Relaxed surfaces of Na4ZnGa12P10 (I-43m)

Miller indices refer to the conventional cell with roughly a = 10.2 Å. A slab's termination, or an adsorbate's site, needn't be the most stable one. Unless it was free, the lattice is the bulk crystal's, which may come from another functional.

A (110) slab (24 Ga, 8 Na, 20 P and 2 Zn atoms), relaxed in r2SCAN with the first 22 atoms held:
54
Lattice="8.8864 0 0 -2.9621 8.3781 0 0 0 28.1028" pbc="T T F"
Ga 7.753 1.865 11.435
Ga -0.826 7.931 11.435
Na 4.831 6.833 11.989
P 0.832 1.177 12.627
Ga 5.747 1.156 12.663
Ga -0.826 5.803 12.663
P 4.443 3.142 12.852
P 1.481 5.236 12.852
Ga 2.137 3.021 13.437
Zn 0 0 14.666
Na 3.279 0 14.666
P 6.39 0 14.666
Na -1.093 3.091 14.666
Ga 4.791 4.647 14.666
P -2.13 6.025 14.666
Ga 2.785 6.066 14.666
Ga 2.137 3.021 15.894
P 4.443 3.142 16.48
P 1.481 5.236 16.48
P 0.832 1.177 16.704
Ga 5.747 1.156 16.668
Ga -0.826 5.803 16.668
P 3.893 1.85 7.391
P 0.447 4.287 7.391
Na 6.265 4.292 7.707
Na 1.958 7.338 7.707
Ga 1.973 0.697 7.827
Ga -0.001 2.092 7.827
Zn 2.734 3.867 7.862
Ga 5.119 7.239 8.022
P 7.369 0.986 9.191
P -1.527 7.276 9.191
Ga 5.097 1.654 9.415
Ga -0.14 5.357 9.415
P 3.79 5.359 9.453
Na 2.039 2.884 10.518
Ga 5.114 3.772 10.656
Ga 1.852 6.079 10.656
P 4.442 0.02 11.045
P -1.461 4.195 11.045
Na 4.73 6.689 17.006
Ga 7.78 1.846 17.952
Ga -0.853 7.951 17.952
P 7.362 4.168 18.234
P 1.476 8.33 18.234
Ga 5.058 3.851 18.696
Ga 1.945 6.052 18.696
Ga 5.412 1.595 19.604
Ga -0.3 5.634 19.604
P 4 5.657 19.679
Na 1.499 2.12 19.903
Ga 5.287 7.477 20.062
P 7.607 1.276 20.32
P -1.333 7.597 20.32

A (211) slab (36 Ga, 12 Na, 30 P and 3 Zn atoms), relaxed in r2SCAN with the first 27 atoms held:
81
Lattice="8.8864 0 0 0 14.5114 0 0 0 26.6205" pbc="T T F"
Na 1.869 2.677 11.599
Na 1.869 11.834 11.599
Ga 2.137 6.027 11.977
Na 7.794 7.256 12.047
Ga 2.137 8.484 11.977
P 4.443 5.442 12.097
P 4.443 9.07 12.097
Ga 5.099 3.231 12.698
Ga 5.099 11.28 12.698
P 0.466 0 13.145
Zn 2.962 0 13.145
Na 6.241 0 13.145
P 7.405 3.628 13.145
P 7.405 10.884 13.145
Ga 4.791 7.256 13.603
P 1.481 5.442 14.192
P 1.481 9.07 14.192
P 3.794 2.038 14.321
Ga 8.709 2.002 14.301
P 3.794 12.473 14.321
Ga 8.709 12.509 14.301
Ga 8.061 5.253 14.759
Ga 8.061 9.258 14.759
Ga 1.829 3.231 15.01
Ga 2.785 7.256 15.021
P 6.756 7.256 14.98
Ga 1.829 11.28 15.01
P 1.605 1.808 7.574
P 1.605 12.704 7.574
Na 4.256 0 7.672
Na 7.181 4.128 7.715
Na 7.181 10.384 7.715
Ga 8.234 1.198 7.872
Ga 8.234 13.313 7.872
Ga 2.264 3.667 8.717
Ga 2.264 10.845 8.717
P 4.543 3.656 8.757
P 4.543 10.856 8.757
P 6.45 7.256 8.973
Ga 1.711 0 9.274
Zn 8.735 7.256 9.338
Na 3.454 7.256 9.426
P 7.364 1.815 9.988
P 0.912 5.158 10.023
P 0.912 9.353 10.023
P 7.364 12.697 9.988
Ga 5.736 5.265 10.115
Ga 5.736 9.247 10.115
Ga 5.041 2.035 10.52
Ga 5.041 12.476 10.52
P 3.766 0 10.746
Ga 8.665 0 10.794
Ga 7.75 4.009 10.813
Ga 7.75 10.502 10.813
Na 1.714 0 15.805
Na 4.914 4.799 15.754
Na 4.914 9.712 15.754
Ga 5.058 1.275 16.232
Ga 5.058 13.237 16.232
P 7.37 1.828 16.272
P 7.37 12.684 16.272
Ga 7.973 4.048 16.916
Ga 7.973 10.463 16.916
P 3.662 7.256 17.136
Zn 6.072 7.256 17.348
P 1.439 3.877 17.388
P 1.439 10.634 17.388
Ga 7.834 0 17.702
Ga 2.176 1.935 18.345
Ga 2.176 12.577 18.345
P 4.45 2.04 18.517
P 6.76 5.264 18.491
P 6.76 9.247 18.491
P 4.45 12.471 18.517
Ga 2.59 5.732 18.645
Ga 2.59 8.779 18.645
P 1.037 0 18.711
Ga 5.662 0 18.85
Ga 4.716 4.414 18.962
Ga 4.716 10.097 18.962
Na 8.631 7.256 19.47

A (321) slab (48 Ga, 16 Na, 40 P and 4 Zn atoms), relaxed in r2SCAN with the first 47 atoms held:
108
Lattice="8.8864 0 0 -2.9621 22.1665 0 0 0 27.5277" pbc="T T F"
P 0.832 6.529 11.701
Ga 5.747 6.498 11.674
Ga 2.137 15.912 11.853
Na -1.093 21.921 11.891
Ga 1.829 11.788 11.981
P 7.405 9.896 12.217
P 4.443 15.437 12.217
Ga 7.753 7.57 12.602
Ga 5.099 9.603 12.738
P 4.443 2.375 12.902
Ga 2.137 2.973 12.895
P -1.481 13.458 12.902
P -2.496 19 12.902
Zn 0 19 12.902
Na 3.279 19 12.902
Ga 5.099 0.091 13.074
Na 7.794 4.166 13.195
P 3.794 11.528 13.334
Ga 2.137 5.385 13.359
Ga -0.178 11.52 13.374
Ga 5.099 13.536 13.495
P 7.405 0.396 13.588
P 4.443 5.937 13.588
Na 1.869 8.747 13.621
P 0.832 16.776 13.673
Ga 5.747 16.815 13.659
Ga -1.133 15.475 14.123
Ga 5.747 20.748 14.416
P 0.832 20.779 14.443
Ga 5.099 7.995 14.595
Na 1.869 14.004 14.633
Ga 4.791 3.872 14.724
P 1.481 1.979 14.959
P 7.405 7.521 14.959
Ga -1.133 21.82 15.345
Ga 8.061 1.687 15.48
P 1.481 5.542 15.645
P 0.466 11.083 15.645
Zn 2.962 11.083 15.645
Na 6.241 11.083 15.645
P 4.443 16.625 15.645
Ga 2.137 17.222 15.637
Ga 5.099 14.34 15.817
Na -1.093 18.416 15.938
Ga 2.785 3.604 16.117
P 6.756 3.611 16.076
Ga 2.137 19.635 16.102
P -1.335 18.341 7.089
Na 1.35 19.437 7.289
Ga 5.391 18.837 7.745
P 1.617 16.478 7.8
P -1.289 21.921 7.83
Ga -0.649 16.403 8.088
Ga 5.415 21.251 8.214
P -1.928 14.823 9.066
Ga 2.664 14.834 9.099
Ga -1.158 19.799 9.072
Ga 2.325 1.332 9.342
P 4.595 1.314 9.276
P 4.39 17.815 9.589
Ga 4.895 15.505 9.86
Ga 2.043 17.549 9.94
P 1.663 10.327 9.974
Na 4.448 11.157 10.086
P 6.395 4.783 10.186
P 4.388 21.42 10.289
Ga -0.52 10.999 10.404
Zn -0.228 4.671 10.514
Na 3.475 4.727 10.511
P 0.735 19.498 10.541
Ga -0.861 13.432 10.581
Ga 5.708 19.478 10.645
Ga 2.228 8.238 10.737
P 4.509 8.303 10.72
Ga 2.026 21.573 10.685
P 0.918 2.515 10.865
Ga 5.761 2.631 10.892
P 1.45 13.857 10.862
Na -1.179 16.636 11.249
Ga 7.748 1.297 11.38
Na 4.821 1.042 15.816
Ga -0.034 8.903 16.117
P 4.462 20.146 16.345
P 3.867 8.875 16.388
P -1.442 14.534 16.379
Ga 1.996 7.638 16.525
Ga -0.752 5.909 16.738
Na 4.996 6.109 17.059
P 3.711 12.888 17.057
Ga 8.001 0.08 17.326
Ga 4.7 18.052 17.544
Ga 1.614 13.686 17.646
Ga -0.62 12.446 17.653
Ga -0.634 16.166 17.801
P 1.652 16.151 17.789
P -1.513 21.754 17.802
Zn 5.735 2.702 18.062
Na 0.301 3.337 18.06
P 3.419 3.244 18.368
P -1.934 17.908 18.607
Ga -0.579 19.745 18.56
P 1.72 19.691 18.559
Ga 3.019 1.047 18.694
Na 4.456 15.099 18.737
Ga 2.03 21.927 19.12
P 6.916 0.973 19.226
Ga 2.843 17.64 19.43
Na 4.76 20.167 19.649

A (111) slab (48 Ga, 16 Na, 40 P and 4 Zn atoms), relaxed in r2SCAN with the first 45 atoms held:
108
Lattice="14.5114 0 0 7.2557 12.5672 0 0 0 27.1343" pbc="T T F"
P 3.628 0 11.853
P 10.884 0 11.853
P 1.814 3.142 11.853
P 12.697 3.142 11.853
P 5.442 9.425 11.853
P 9.07 9.425 11.853
Ga 14.511 4.647 12.201
Na 11.834 6.833 12.241
Na 17.188 6.833 12.241
Ga 11.28 10.244 12.201
Ga 17.742 10.244 12.201
Na 14.511 11.469 12.241
Ga 5.253 1.614 12.509
Ga 9.258 1.614 12.509
Ga 4.025 3.742 12.509
Ga 10.487 3.742 12.509
Ga 6.027 7.211 12.509
Ga 8.484 7.211 12.509
Ga 2.002 1.156 13.157
Ga 12.509 1.156 13.157
Ga 7.256 10.255 13.157
Zn 14.511 8.378 13.334
Na 7.256 4.189 13.651
P 0 0 13.8
P 14.511 6.025 14.166
P 12.473 9.555 14.166
P 16.55 9.555 14.166
P 5.442 1.047 14.815
P 9.07 1.047 14.815
P 3.628 4.189 14.815
P 10.884 4.189 14.815
P 5.442 7.331 14.815
P 9.07 7.331 14.815
Ga 3.231 1.865 15.163
Ga 11.28 1.865 15.163
Na 14.511 3.091 15.204
Ga 7.256 8.836 15.163
Na 9.933 11.022 15.204
Na 19.09 11.022 15.204
Ga 12.509 5.803 15.471
Ga 16.514 5.803 15.471
Ga 11.28 7.931 15.471
Ga 17.742 7.931 15.471
Ga 13.283 11.4 15.471
Ga 15.74 11.4 15.471
Na 14.511 8.378 7.829
Zn 0 0 7.966
P 2.022 1.167 8.28
P 12.489 1.167 8.28
P 7.256 10.232 8.28
P 12.743 5.211 8.701
P 16.28 5.211 8.701
P 10.885 8.43 8.701
P 18.138 8.43 8.701
P 12.653 11.493 8.701
P 16.37 11.493 8.701
Ga 10.909 6.298 9.447
Ga 18.113 6.298 9.447
Ga 14.511 12.537 9.447
Na 4.304 2.485 9.469
Na 10.208 2.485 9.469
Ga 13.249 3.009 9.505
Ga 15.773 3.009 9.505
Na 7.256 7.598 9.469
Ga 9.231 9.97 9.505
Ga 19.792 9.97 9.505
Ga 10.493 12.156 9.505
Ga 18.53 12.156 9.505
Ga 14.511 6.027 10.154
Ga 12.475 9.554 10.154
Ga 16.547 9.554 10.154
Zn 7.256 4.189 10.742
Na 0 0 10.764
P 14.511 8.378 10.816
P 7.256 1.804 11.097
P 5.19 5.382 11.097
P 9.321 5.382 11.097
Ga 7.256 1.843 16.141
Ga 5.224 5.362 16.141
Ga 9.288 5.362 16.141
Na 14.511 8.378 16.125
Zn 0 0 16.331
P 7.256 4.189 16.539
P 2.053 1.185 17.099
P 12.458 1.185 17.099
P 7.256 10.196 17.099
P 12.549 5.204 17.872
P 16.474 5.204 17.872
P 10.781 8.266 17.872
P 18.242 8.266 17.872
P 12.743 11.665 17.872
P 16.279 11.665 17.872
Ga 13.333 3.044 18.166
Ga 15.69 3.044 18.166
Ga 9.302 10.025 18.166
Ga 19.721 10.025 18.166
Ga 10.481 12.066 18.166
Ga 18.542 12.066 18.166
Na 5.328 3.076 18.445
Na 9.184 3.076 18.445
Na 7.256 6.415 18.445
Ga 7.256 0.652 18.502
Ga 4.193 5.957 18.502
Ga 10.319 5.957 18.502
Ga 14.511 6.213 18.528
Ga 12.636 9.461 18.528
Ga 16.386 9.461 18.528
P 14.511 8.378 19.279

A (110) slab (48 Ga, 16 Na, 40 P and 4 Zn atoms), relaxed in r2SCAN:
108
Lattice="8.8864 0 0 -2.9621 16.7563 0 0 0 29.3314" pbc="T T F"
P 0.994 14.735 7.326
P 6.387 12.38 7.422
Na 6.83 9.183 7.525
Ga 6.017 14.602 7.727
Ga -0.865 15.946 7.737
Zn -0.207 12.78 7.82
Na 3.353 12.532 7.878
P 1.578 1.054 9.016
Ga -0.934 6.91 8.99
P 1.544 7.152 9.026
Na 4.628 6.538 9.144
Ga 2.169 9.316 9.143
P 4.452 9.409 9.125
P 4.406 15.597 9.079
Ga 8.165 0.996 9.191
Ga 2.058 15.097 9.384
P 0.885 11.301 9.477
Ga 5.733 11.372 9.491
P 6.978 2.81 9.649
Ga 2.766 3.004 9.753
Ga 8.008 4.831 10.455
Na -1.211 13.679 10.533
Ga 4.956 2.283 10.61
Ga -1.121 10.589 10.661
Ga 2.166 12.992 10.672
P -1.469 8.316 11.005
P 1.464 16.749 10.977
P 1.388 4.293 11.104
P 4.476 12.599 11.09
Ga 1.839 6.635 11.347
Ga 2.141 0.471 11.372
Ga 5.131 8.837 11.42
Ga 4.787 14.937 11.407
Na 7.868 2.103 12.285
Na 1.794 9.963 12.295
Ga 2.154 2.637 12.648
P 3.811 7.234 12.61
Ga -0.158 7.266 12.632
P -2.125 15.629 12.603
Ga 2.786 15.67 12.633
Ga 5.139 10.946 12.679
P 4.471 3.137 12.82
P 7.402 5.281 12.796
P -1.44 11.562 12.844
P 1.51 13.659 12.855
Ga 5.093 5.378 13.416
Ga -0.799 13.793 13.453
Zn 0.003 0.024 14.666
P 6.396 0.018 14.666
Na 3.312 0.186 14.666
P 0.857 2.381 14.666
Ga 5.771 2.362 14.666
Ga 7.754 3.869 14.666
Na 1.842 5.446 14.666
Na 6.316 8.119 14.666
P 0.49 8.417 14.666
Zn 3.024 8.377 14.666
Ga -0.167 10.724 14.666
P 3.816 10.768 14.666
Ga 1.856 12.154 14.666
Na 4.829 13.639 14.666
Ga 5.093 5.378 15.915
Ga -0.799 13.793 15.879
P 4.471 3.137 16.512
P 7.402 5.281 16.535
P -1.44 11.562 16.487
P 1.51 13.659 16.477
Ga 2.154 2.637 16.684
P 3.811 7.234 16.721
Ga -0.158 7.266 16.699
Ga 5.139 10.946 16.652
P -2.125 15.629 16.728
Ga 2.786 15.67 16.698
Na 7.868 2.103 17.046
Na 1.794 9.963 17.036
Ga 5.131 8.837 17.911
Ga 4.787 14.937 17.925
Ga 2.141 0.471 17.96
Ga 1.839 6.635 17.984
P 1.388 4.293 18.227
P 4.476 12.599 18.241
P -1.469 8.316 18.326
P 1.464 16.749 18.354
Ga 4.956 2.283 18.721
Ga -1.121 10.589 18.67
Ga 2.166 12.992 18.66
Na -1.211 13.679 18.798
Ga 8.008 4.831 18.876
Ga 2.766 3.004 19.578
P 6.978 2.81 19.682
Ga 5.733 11.372 19.841
P 0.885 11.301 19.855
Ga 2.058 15.097 19.948
Ga 8.165 0.996 20.14
Na 4.628 6.538 20.188
Ga 2.169 9.316 20.188
P 4.452 9.409 20.207
P 1.578 1.054 20.315
Ga -0.934 6.91 20.342
P 1.544 7.152 20.305
P 4.406 15.597 20.252
Na 3.353 12.532 21.453
Zn -0.207 12.78 21.512
Ga 6.017 14.602 21.605
Ga -0.865 15.946 21.595
Na 6.83 9.183 21.806
P 6.387 12.38 21.91
P 0.994 14.735 22.006
